Relaxed surfaces of Na3LiSn2O6 (C2/m)

Miller indices refer to the conventional cell with roughly a = 5.4 Å, b = 9.4 Å, c = 5.7 Å, beta = 108.5°. A slab's termination, or an adsorbate's site, needn't be the most stable one. Unless it was free, the lattice is the bulk crystal's, which may come from another functional.

A (131) slab (5 Li, 15 Na, 30 O and 10 Sn atoms), relaxed in r2SCAN:
60
Lattice="7.2126 0 0 3.1279 8.4672 0 0 0 24.1704" pbc="T T F"
O 0.279 0.149 7.25
Na 9.327 6.238 7.324
Na 3.72 3.523 7.37
O 8.575 3.984 7.399
O 7.074 7.018 7.408
Na 5.037 0.608 7.452
O 2.68 1.276 7.572
Sn 7.984 2.122 7.657
O 5.981 2.693 7.736
Li 6.755 4.972 7.667
O 4.408 5.836 7.725
Sn 5.244 7.735 7.662
O 7.827 2.081 9.714
Na 7.499 7.056 9.749
O 5.127 7.644 9.714
Sn 5.842 2.814 9.809
O 3.924 3.632 9.801
Na 1.582 4.233 9.813
O 6.405 4.835 9.773
Sn 4.464 5.643 9.797
Na 2.912 1.459 9.912
Li 0.049 0.017 10.014
O 5.173 0.849 10.002
O 2.508 6.336 9.999
O 5.859 2.73 11.905
O 4.405 5.694 11.897
Sn 5.18 0.764 12.087
Na 0.948 2.157 12.057
Li 3.81 3.576 12.085
Na 6.673 4.996 12.114
Sn 2.44 6.389 12.084
O 7.731 7.214 12.106
Na 5.374 7.81 12.085
O 10.231 8.405 12.064
O 3.216 1.459 12.273
O 1.762 4.422 12.265
O 5.113 0.816 14.172
O 2.447 6.303 14.168
Li 7.572 7.136 14.157
Na 4.709 5.693 14.259
Na 0.122 0.097 14.421
Sn 3.157 1.509 14.373
O 1.216 2.318 14.398
Na 6.039 2.92 14.358
O 3.697 3.521 14.369
Sn 1.779 4.338 14.361
O 7.007 5.071 14.457
O 5.622 7.976 14.457
O 3.213 1.317 16.445
O 8.853 4.46 16.435
Li 0.866 2.181 16.503
Sn 6.85 5.031 16.514
Sn 5.505 7.885 16.508
O 4.941 5.877 16.598
Na 2.584 6.545 16.718
O 0.547 0.135 16.762
Na 5.507 0.915 16.846
O 6.259 3.168 16.772
Na 3.901 3.63 16.8
O 7.342 7.004 16.92

A (10-1) slab (5 Li, 15 Na, 30 O and 10 Sn atoms), relaxed in r2SCAN:
60
Lattice="6.4988 0 0 0 9.3973 0 0 0 24.1704" pbc="T T F"
Na 3.283 0 7.331
O 1.191 4.699 7.268
O 5.059 1.695 7.404
Na 3.22 3.186 7.429
Na 3.22 6.211 7.429
O 5.059 7.702 7.404
Li 6.256 0 7.634
O 5.037 4.699 7.561
O 1.465 1.743 7.731
Sn 6.404 3.113 7.665
Sn 6.404 6.284 7.665
O 1.465 7.654 7.731
O 0.061 3.087 9.716
O 0.061 6.31 9.716
O 0.137 0 9.782
O 2.903 0 9.771
Na 4.749 1.478 9.809
Sn 1.531 1.57 9.801
Na 4.683 4.699 9.838
Sn 1.531 7.827 9.801
Na 4.749 7.92 9.809
O 2.994 3.042 10.002
Li 1.447 4.699 10.013
O 2.994 6.356 10.002
O 1.558 1.641 11.899
O 1.558 7.756 11.899
O 1.646 4.699 12.05
Li 3.025 0 12.085
Na 6.274 0 12.085
Sn 3.025 3.113 12.085
Na 6.274 3.201 12.085
O 4.403 4.699 12.121
Na 6.274 6.197 12.085
Sn 3.025 6.284 12.085
O 4.491 1.641 12.271
O 4.491 7.756 12.271
O 3.055 3.042 14.168
Li 4.602 4.699 14.158
O 3.055 6.356 14.168
Na 1.366 4.699 14.333
O 3.146 0 14.4
O 5.912 0 14.389
Na 1.301 1.478 14.361
Sn 4.518 1.57 14.369
Sn 4.518 7.827 14.369
Na 1.301 7.92 14.361
O 5.989 3.087 14.454
O 5.989 6.31 14.454
O 4.584 1.743 16.439
O 4.584 7.654 16.439
Li 6.292 0 16.536
Sn 6.144 3.113 16.505
Sn 6.144 6.284 16.505
O 1.012 4.699 16.609
Na 2.829 3.186 16.742
Na 2.829 6.211 16.742
Na 2.766 0 16.84
O 0.99 1.695 16.766
O 0.99 7.702 16.766
O 4.858 4.699 16.902

A (021) slab (6 Li, 18 Na, 36 O and 12 Sn atoms), relaxed in r2SCAN:
72
Lattice="7.2126 0 0 -1.365 10.7706 0 0 0 25.451" pbc="T T F"
Li 7.026 0.34 7.748
Na 2.151 6.953 7.902
O 5.172 0.839 7.957
Na 2.933 1.536 8.005
O 4.338 6.226 7.976
O 0.556 2.015 8.208
O -0.08 7.581 8.19
Sn 5.259 7.885 8.671
Sn 5.917 2.574 8.776
O 3.992 3.318 8.886
O 3.324 8.713 8.877
Na 1.551 3.834 9.17
Na 0.92 9.205 9.239
O 5.737 9.865 9.289
O 6.426 4.397 9.492
Sn 4.466 5.153 9.704
Sn 3.779 10.511 9.732
O 3.183 0.292 10.18
O 2.492 5.664 10.194
Na 0.962 1.054 10.343
Na 0.266 6.401 10.251
O 5.173 6.982 10.52
O 5.832 1.568 10.554
Li 3.851 2.318 11.05
Li 3.157 7.65 10.983
O 1.735 3.009 11.471
O 1.069 8.408 11.469
Na 6.005 8.972 11.6
Na 6.671 3.628 11.679
O 4.391 4.301 11.658
O 3.73 9.688 11.656
Sn 2.444 4.869 12.125
Sn 1.77 10.249 12.131
O 1.209 0.204 12.513
O 0.523 5.594 12.516
Na 6.057 0.764 12.725
Na 5.374 6.15 12.725
O 3.693 1.325 12.937
O 3.013 6.705 12.934
Sn 1.766 2.05 13.32
Sn 1.092 7.431 13.326
O -0.194 2.611 13.795
O -0.855 7.999 13.793
Na 4.078 8.671 13.772
Na 4.744 3.328 13.851
O 2.468 3.892 13.982
O 1.802 9.29 13.98
Li -0.315 9.981 14.401
Li 0.379 4.649 14.468
O 5.576 5.318 14.931
O 4.917 10.732 14.897
Na 3.94 0.475 15.108
Na 3.27 5.899 15.2
O 1.718 1.237 15.271
O 1.045 6.635 15.257
Sn 6.97 1.789 15.719
Sn 6.282 7.147 15.747
O 4.323 7.902 15.958
O 5.012 2.434 16.162
Na 2.616 3.094 16.212
Na 1.985 8.465 16.281
O 0.212 3.587 16.574
O -0.455 8.982 16.565
Sn 4.831 9.725 16.674
Sn 5.49 4.415 16.78
O 2.98 10.284 17.243
O 3.616 4.718 17.261
Na 0.603 10.763 17.446
O 6.941 0.69 17.494
Na 1.385 5.346 17.549
O 6.411 6.073 17.475
Li 5.088 1.189 17.703
